Relaxed surfaces of Ti5AlSi8Ge (Amm2)

Miller indices refer to the conventional cell with roughly a = 3.6 Å, b = 17.9 Å, c = 13.7 Å. A slab's termination, or an adsorbate's site, needn't be the most stable one. Unless it was free, the lattice is the bulk crystal's, which may come from another functional.

A (001) slab (4 Al, 4 Ge, 32 Si and 20 Ti atoms), relaxed in RPBE with the first 20 atoms held:
60
Lattice="3.6195 0 0 0 18.0737 0 0 0 26.8035" pbc="T T F"
Ti 1.81 3.581 11.968
Ti 1.81 7.215 12.018
Ti 1.81 10.859 12.018
Ti 1.81 14.493 11.968
Ti 1.81 0 12.05
Si 0 1.782 12.58
Ge 0 5.395 12.578
Si 0 9.037 12.556
Ge 0 12.679 12.578
Si 0 16.292 12.58
Si 1.81 1.787 14.223
Si 1.81 9.037 14.243
Si 1.81 16.286 14.223
Si 1.81 5.402 14.304
Si 1.81 12.671 14.304
Ti 0 0 14.75
Ti 0 3.604 14.836
Ti 0 7.199 14.79
Ti 0 10.875 14.79
Ti 0 14.47 14.836
Si 1.81 3.636 7.499
Si 1.81 7.239 7.549
Si 1.81 10.835 7.549
Si 1.81 14.438 7.499
Si 1.81 0 7.593
Ti 0 1.854 7.901
Ti 0 9.037 7.872
Ti 0 16.22 7.901
Ti 0 5.416 7.969
Ti 0 12.658 7.969
Si 1.81 1.834 9.934
Si 0 3.597 9.942
Si 0 14.476 9.942
Si 1.81 16.24 9.934
Al 0 0 9.958
Si 1.81 5.419 9.953
Si 0 7.211 9.961
Al 1.81 9.037 9.957
Si 0 10.863 9.961
Si 1.81 12.655 9.953
Al 1.81 0 16.831
Si 0 5.425 16.849
Si 1.81 7.21 16.828
Al 0 9.037 16.837
Si 1.81 10.864 16.828
Si 0 12.649 16.849
Si 0 1.839 16.866
Si 1.81 3.606 16.872
Si 1.81 14.467 16.872
Si 0 16.235 16.866
Ti 1.81 5.449 18.833
Ti 1.81 12.625 18.833
Ti 1.81 1.835 18.901
Ti 1.81 9.037 18.919
Ti 1.81 16.239 18.901
Si 0 0 19.191
Si 0 7.253 19.251
Si 0 10.821 19.251
Ge 0 3.645 19.483
Ge 0 14.429 19.483

A (001) slab with N added as an adsorbate (8 Al, 8 Ge, 1 N, 64 Si and 40 Ti atoms), relaxed in RPBE with the first 80 atoms held:
121
Lattice="7.2389 0 0 0 18.0737 0 0 0 26.8035" pbc="T T F"
Ge 0 3.645 6.071
Ge 3.619 3.645 6.071
Ge 0 14.429 6.071
Ge 3.619 14.429 6.071
Si 0 7.253 6.303
Si 3.619 7.253 6.303
Si 0 10.821 6.303
Si 3.619 10.821 6.303
Si 0 0 6.362
Si 3.619 0 6.362
Ti 1.81 9.037 6.635
Ti 5.429 9.037 6.635
Ti 1.81 1.835 6.653
Ti 5.429 1.835 6.653
Ti 1.81 5.449 6.721
Ti 5.429 5.449 6.721
Ti 1.81 12.625 6.721
Ti 5.429 12.625 6.721
Ti 1.81 16.239 6.653
Ti 5.429 16.239 6.653
Al 1.81 0 8.722
Al 5.429 0 8.722
Si 0 1.839 8.688
Si 3.619 1.839 8.688
Si 1.81 3.606 8.681
Si 5.429 3.606 8.681
Si 0 5.425 8.705
Si 3.619 5.425 8.705
Si 1.81 7.21 8.725
Si 5.429 7.21 8.725
Al 0 9.037 8.717
Al 3.619 9.037 8.717
Si 1.81 10.864 8.725
Si 5.429 10.864 8.725
Si 0 12.649 8.705
Si 3.619 12.649 8.705
Si 1.81 14.467 8.681
Si 5.429 14.467 8.681
Si 0 16.235 8.688
Si 3.619 16.235 8.688
Ti 0 3.604 10.717
Ti 3.619 3.604 10.717
Ti 0 14.47 10.717
Ti 3.619 14.47 10.717
Ti 0 0 10.804
Ti 3.619 0 10.804
Ti 0 7.199 10.764
Ti 3.619 7.199 10.764
Ti 0 10.875 10.764
Ti 3.619 10.875 10.764
Si 1.81 5.402 11.249
Si 5.429 5.402 11.249
Si 1.81 12.671 11.249
Si 5.429 12.671 11.249
Si 1.81 1.787 11.33
Si 5.429 1.787 11.33
Si 1.81 9.037 11.31
Si 5.429 9.037 11.31
Si 1.81 16.286 11.33
Si 5.429 16.286 11.33
Si 0 1.782 12.973
Si 3.619 1.782 12.973
Ge 0 5.395 12.975
Ge 3.619 5.395 12.975
Si 0 9.037 12.997
Si 3.619 9.037 12.997
Ge 0 12.679 12.975
Ge 3.619 12.679 12.975
Si 0 16.292 12.973
Si 3.619 16.292 12.973
Ti 1.81 0 13.503
Ti 5.429 0 13.503
Ti 1.81 7.215 13.536
Ti 5.429 7.215 13.536
Ti 1.81 10.859 13.536
Ti 5.429 10.859 13.536
Ti 1.81 3.581 13.585
Ti 5.429 3.581 13.585
Ti 1.81 14.493 13.585
Ti 5.429 14.493 13.585
Si 1.81 1.831 15.579
Si 5.429 1.823 15.58
Si 3.624 3.598 15.61
Si 7.234 3.597 15.61
Si 1.81 5.407 15.612
Si 5.429 5.416 15.597
Si 0.001 7.2 15.605
Si 3.618 7.2 15.605
Al 1.81 9.032 15.599
Al 5.429 9.032 15.599
Si 3.62 10.862 15.598
Si 7.238 10.862 15.598
Si 1.81 12.655 15.601
Si 5.429 12.656 15.602
Si 0 14.482 15.619
Si 3.62 14.482 15.619
Si 1.81 16.235 15.635
Si 5.429 16.243 15.618
Al 0.006 18.069 15.604
Al 3.614 18.069 15.604
Ti 3.672 1.86 17.631
Ti 7.186 1.86 17.631
Ti 0.003 5.403 17.596
Ti 3.616 5.402 17.597
Ti 3.621 12.659 17.586
Ti 7.237 12.659 17.586
Ti 3.621 9.034 17.686
Ti 7.237 9.034 17.685
Ti 0 16.222 17.662
Ti 3.619 16.223 17.662
Si 5.429 18.069 17.924
Si 5.429 3.654 18.038
Si 1.81 7.224 18.002
Si 5.429 7.22 18.01
Si 1.81 10.832 18.006
Si 5.429 10.833 17.998
Si 1.81 14.448 18.038
Si 5.429 14.453 18.071
Si 1.81 0.121 18.201
Si 1.809 3.522 18.312
N 1.81 1.809 18.833

A (001) slab with N added as an adsorbate (8 Al, 8 Ge, 1 N, 64 Si and 40 Ti atoms), relaxed in RPBE with the first 80 atoms held:
121
Lattice="7.2389 0 0 0 18.0737 0 0 0 26.8035" pbc="T T F"
Si 1.81 3.636 6.249
Si 5.429 3.636 6.249
Si 1.81 14.438 6.249
Si 5.429 14.438 6.249
Si 1.81 0 6.343
Si 5.429 0 6.343
Si 1.81 7.239 6.299
Si 5.429 7.239 6.299
Si 1.81 10.835 6.299
Si 5.429 10.835 6.299
Ti 0 9.037 6.622
Ti 3.619 9.037 6.622
Ti 0 1.854 6.651
Ti 3.619 1.854 6.651
Ti 0 5.416 6.719
Ti 3.619 5.416 6.719
Ti 0 12.658 6.719
Ti 3.619 12.658 6.719
Ti 0 16.22 6.651
Ti 3.619 16.22 6.651
Al 0 0 8.708
Al 3.619 0 8.708
Si 1.81 1.834 8.684
Si 5.429 1.834 8.684
Si 0 3.597 8.692
Si 3.619 3.597 8.692
Si 1.81 5.419 8.703
Si 5.429 5.419 8.703
Si 0 7.211 8.711
Si 3.619 7.211 8.711
Al 1.81 9.037 8.707
Al 5.429 9.037 8.707
Si 0 10.863 8.711
Si 3.619 10.863 8.711
Si 1.81 12.655 8.703
Si 5.429 12.655 8.703
Si 0 14.476 8.692
Si 3.619 14.476 8.692
Si 1.81 16.24 8.684
Si 5.429 16.24 8.684
Ti 1.81 3.581 10.718
Ti 5.429 3.581 10.718
Ti 1.81 14.493 10.718
Ti 5.429 14.493 10.718
Ti 1.81 0 10.8
Ti 5.429 0 10.8
Ti 1.81 7.215 10.768
Ti 5.429 7.215 10.768
Ti 1.81 10.859 10.768
Ti 5.429 10.859 10.768
Si 0 1.782 11.33
Si 3.619 1.782 11.33
Ge 0 5.395 11.328
Ge 3.619 5.395 11.328
Si 0 9.037 11.306
Si 3.619 9.037 11.306
Ge 0 12.679 11.328
Ge 3.619 12.679 11.328
Si 0 16.292 11.33
Si 3.619 16.292 11.33
Si 1.81 1.787 12.973
Si 5.429 1.787 12.973
Si 1.81 9.037 12.993
Si 5.429 9.037 12.993
Si 1.81 16.286 12.973
Si 5.429 16.286 12.973
Si 1.81 5.402 13.054
Si 5.429 5.402 13.054
Si 1.81 12.671 13.054
Si 5.429 12.671 13.054
Ti 0 0 13.5
Ti 3.619 0 13.5
Ti 0 7.199 13.54
Ti 3.619 7.199 13.54
Ti 0 10.875 13.54
Ti 3.619 10.875 13.54
Ti 0 3.604 13.586
Ti 3.619 3.604 13.586
Ti 0 14.47 13.586
Ti 3.619 14.47 13.586
Si 0 1.84 15.619
Si 3.619 1.843 15.62
Si 1.806 3.613 15.63
Si 5.433 3.613 15.63
Si 0 5.438 15.612
Si 3.619 5.434 15.595
Si 1.813 7.212 15.582
Si 5.426 7.212 15.582
Al 0 9.036 15.559
Al 3.619 9.035 15.562
Si 1.813 10.859 15.582
Si 5.426 10.859 15.582
Si 0 12.634 15.612
Si 3.619 12.639 15.592
Si 1.806 14.459 15.631
Si 5.433 14.459 15.631
Si 0 16.23 15.622
Si 3.619 16.228 15.623
Al 1.811 18.072 15.585
Al 5.428 18.072 15.585
Ti 1.805 5.464 17.602
Ti 5.434 5.464 17.602
Ti 1.831 9.034 17.629
Ti 5.408 9.034 17.629
Ti 1.807 12.606 17.6
Ti 5.432 12.606 17.6
Ti 1.813 1.836 17.652
Ti 5.426 1.836 17.652
Ti 1.811 16.234 17.655
Ti 5.428 16.234 17.655
Si 0 -0.001 17.939
Si 3.619 18.071 17.935
Si 3.619 7.25 17.968
Si 3.619 10.817 17.967
Ge 0 3.652 18.229
Ge 3.619 3.662 18.228
Ge 0 14.414 18.23
Ge 3.619 14.41 18.23
Si 0 7.35 18.264
Si 0 10.722 18.256
N 0 9.038 18.892

A (001) slab with N added as an adsorbate (8 Al, 8 Ge, 1 N, 64 Si and 40 Ti atoms), relaxed in RPBE with the first 80 atoms held:
121
Lattice="7.2389 0 0 0 18.0737 0 0 0 26.8035" pbc="T T F"
Si 1.81 3.636 6.249
Si 5.429 3.636 6.249
Si 1.81 14.438 6.249
Si 5.429 14.438 6.249
Si 1.81 0 6.343
Si 5.429 0 6.343
Si 1.81 7.239 6.299
Si 5.429 7.239 6.299
Si 1.81 10.835 6.299
Si 5.429 10.835 6.299
Ti 0 9.037 6.622
Ti 3.619 9.037 6.622
Ti 0 1.854 6.651
Ti 3.619 1.854 6.651
Ti 0 5.416 6.719
Ti 3.619 5.416 6.719
Ti 0 12.658 6.719
Ti 3.619 12.658 6.719
Ti 0 16.22 6.651
Ti 3.619 16.22 6.651
Al 0 0 8.708
Al 3.619 0 8.708
Si 1.81 1.834 8.684
Si 5.429 1.834 8.684
Si 0 3.597 8.692
Si 3.619 3.597 8.692
Si 1.81 5.419 8.703
Si 5.429 5.419 8.703
Si 0 7.211 8.711
Si 3.619 7.211 8.711
Al 1.81 9.037 8.707
Al 5.429 9.037 8.707
Si 0 10.863 8.711
Si 3.619 10.863 8.711
Si 1.81 12.655 8.703
Si 5.429 12.655 8.703
Si 0 14.476 8.692
Si 3.619 14.476 8.692
Si 1.81 16.24 8.684
Si 5.429 16.24 8.684
Ti 1.81 3.581 10.718
Ti 5.429 3.581 10.718
Ti 1.81 14.493 10.718
Ti 5.429 14.493 10.718
Ti 1.81 0 10.8
Ti 5.429 0 10.8
Ti 1.81 7.215 10.768
Ti 5.429 7.215 10.768
Ti 1.81 10.859 10.768
Ti 5.429 10.859 10.768
Si 0 1.782 11.33
Si 3.619 1.782 11.33
Ge 0 5.395 11.328
Ge 3.619 5.395 11.328
Si 0 9.037 11.306
Si 3.619 9.037 11.306
Ge 0 12.679 11.328
Ge 3.619 12.679 11.328
Si 0 16.292 11.33
Si 3.619 16.292 11.33
Si 1.81 1.787 12.973
Si 5.429 1.787 12.973
Si 1.81 9.037 12.993
Si 5.429 9.037 12.993
Si 1.81 16.286 12.973
Si 5.429 16.286 12.973
Si 1.81 5.402 13.054
Si 5.429 5.402 13.054
Si 1.81 12.671 13.054
Si 5.429 12.671 13.054
Ti 0 0 13.5
Ti 3.619 0 13.5
Ti 0 7.199 13.54
Ti 3.619 7.199 13.54
Ti 0 10.875 13.54
Ti 3.619 10.875 13.54
Ti 0 3.604 13.586
Ti 3.619 3.604 13.586
Ti 0 14.47 13.586
Ti 3.619 14.47 13.586
Si 1.81 7.201 15.544
Al 1.81 0.003 15.58
Si 3.621 1.838 15.61
Si 7.238 1.838 15.61
Si 1.81 3.601 15.605
Si 5.429 3.616 15.618
Si 3.625 5.423 15.609
Si 7.233 5.423 15.609
Si 5.429 7.209 15.616
Al 3.624 9.032 15.61
Al 7.234 9.033 15.61
Si 1.81 10.862 15.575
Si 5.429 10.854 15.573
Si 0.001 12.644 15.593
Si 3.618 12.644 15.593
Si 1.81 14.465 15.62
Si 5.429 14.467 15.618
Si 0.001 16.234 15.616
Si 3.619 16.234 15.616
Al 5.429 18.071 15.579
Ti 1.81 1.847 17.641
Ti 5.429 1.836 17.644
Ti 1.81 5.412 17.561
Ti 5.429 5.464 17.616
Ti 1.81 12.624 17.581
Ti 5.429 12.623 17.576
Ti 5.429 9.022 17.695
Ti 1.81 9.105 17.666
Ti 1.81 16.242 17.65
Ti 5.429 16.238 17.651
Si -0.001 0.004 17.937
Si 3.62 0.004 17.937
Si 3.637 10.816 17.997
Si 7.221 10.816 17.997
Ge 3.633 3.649 18.212
Ge 7.225 3.649 18.212
Ge 0.001 14.428 18.222
Ge 3.619 14.428 18.222
Si 0.108 7.255 18.252
Si 3.512 7.255 18.253
N 1.81 7.23 18.83
